Relaxed structures: Na(110) on ZrO2(100) (polar orthorhombic hafnia structure)

The metal film is strained to fit the substrate, and the learned potential PET-MAD placed it. DFT then relaxed the substrate's upper half and the film's two nearest planes, with the rest of the film rigid.

The strained film alone (24 Na atoms), relaxed in r2SCAN+rVV10:
24
Lattice="5.0613 5.0843 0 -10.1227 5.0843 0 0 0 31.4266" pbc="T T F"
Na -3.695 2.745 17.045
Na -1.191 5.254 17.039
Na 0.789 2.183 17.173
Na 3.308 4.683 17.168
Na -5.926 5.625 17.165
Na -3.417 8.182 17.157
Na -1.86 2.035 19.99
Na -5.789 3.141 19.963
Na 0.664 4.58 19.996
Na -8.865 5.173 20.038
Na -3.261 5.687 19.954
Na -6.332 7.715 20.018
Na 0.747 2.158 22.98
Na -2.627 3.852 22.98
Na 3.278 4.7 22.98
Na -6.001 5.547 22.98
Na -0.096 6.395 22.98
Na -3.47 8.089 22.98
Na -2.205 1.734 25.956
Na -5.579 3.429 25.956
Na 0.326 4.276 25.956
Na -8.954 5.124 25.956
Na -3.049 5.971 25.956
Na -6.423 7.666 25.956

The substrate's slab alone (48 O and 24 Zr atoms), relaxed in r2SCAN+rVV10:
72
Lattice="5.0613 5.0843 0 -10.1227 5.0843 0 0 0 31.4266" pbc="T T F"
O 0.03 1.287 5.5
O -5.031 6.371 5.5
O 0.03 6.371 5.5
O -7.622 4.002 5.714
O -2.561 4.002 5.714
O 2.5 4.002 5.714
Zr -3.847 2.564 6.45
Zr 1.214 2.564 6.45
Zr -3.847 7.648 6.45
Zr -6.284 5.182 6.616
Zr -1.223 5.182 6.616
Zr 3.838 5.182 6.616
O -2.308 1.661 7.29
O -7.37 6.746 7.29
O -2.308 6.746 7.29
O -4.948 3.856 7.591
O 0.113 3.856 7.591
O -4.948 8.941 7.591
O 0.116 1.322 8.09
O -4.946 6.407 8.09
O 0.116 6.407 8.09
O -7.329 4.3 8.458
O -2.267 4.3 8.458
O 2.794 4.3 8.458
Zr -1.218 2.582 9.055
Zr -6.279 7.666 9.055
Zr -1.218 7.666 9.055
Zr -8.959 5.119 9.337
Zr -3.897 5.119 9.337
Zr 1.164 5.119 9.337
O -2.885 1.831 9.902
O -7.946 6.916 9.902
O -2.885 6.916 9.902
O -5.255 3.813 10.425
O -0.193 3.814 10.425
O -5.254 8.898 10.425
O -0.193 1.271 10.615
O -5.255 6.356 10.615
O -0.193 6.356 10.615
O -7.93 4.337 11.105
O -2.868 4.337 11.105
O 2.193 4.337 11.105
Zr -3.896 2.571 11.699
Zr 1.165 2.571 11.699
Zr -3.896 7.655 11.699
Zr -6.282 5.112 11.976
Zr -1.221 5.113 11.976
Zr 3.84 5.113 11.976
O -2.277 1.733 12.58
O -7.338 6.817 12.58
O -2.277 6.817 12.58
O -4.945 3.861 12.944
O 0.116 3.862 12.944
O -4.945 8.946 12.944
O 0.109 1.308 13.447
O -4.953 6.393 13.447
O 0.109 6.393 13.447
O -7.377 4.185 13.733
O -2.315 4.185 13.733
O 2.746 4.185 13.733
Zr -1.225 2.631 14.419
Zr -6.286 7.715 14.419
Zr -1.225 7.715 14.419
Zr -8.909 5.098 14.579
Zr -3.847 5.098 14.579
Zr 1.214 5.098 14.579
O -2.559 1.447 15.32
O -7.62 6.532 15.32
O -2.559 6.532 15.32
O -5.034 3.823 15.531
O 0.027 3.823 15.531
O -5.034 8.908 15.531

The strained film alone (24 Na atoms), relaxed in r2SCAN+rVV10:
24
Lattice="5.0613 5.0843 0 -10.1227 5.0843 0 0 0 31.4266" pbc="T T F"
Na -0.378 2.41 17.776
Na -3.752 4.105 17.776
Na 2.153 4.953 17.776
Na -7.126 5.8 17.776
Na -1.221 6.647 17.776
Na -4.595 8.342 17.776
Na 0.039 0.292 20.699
Na -3.336 1.987 20.699
Na 2.569 2.834 20.699
Na -6.71 3.682 20.699
Na -0.805 4.529 20.699
Na -4.179 6.224 20.699
Na -0.382 2.411 23.677
Na -3.756 4.106 23.677
Na 2.149 4.953 23.677
Na -7.13 5.8 23.677
Na -1.225 6.648 23.677
Na -4.599 8.342 23.677
Na 0.04 0.292 26.654
Na -3.334 1.987 26.654
Na 2.571 2.835 26.654
Na -6.708 3.682 26.654
Na -0.803 4.529 26.654
Na -4.178 6.224 26.654
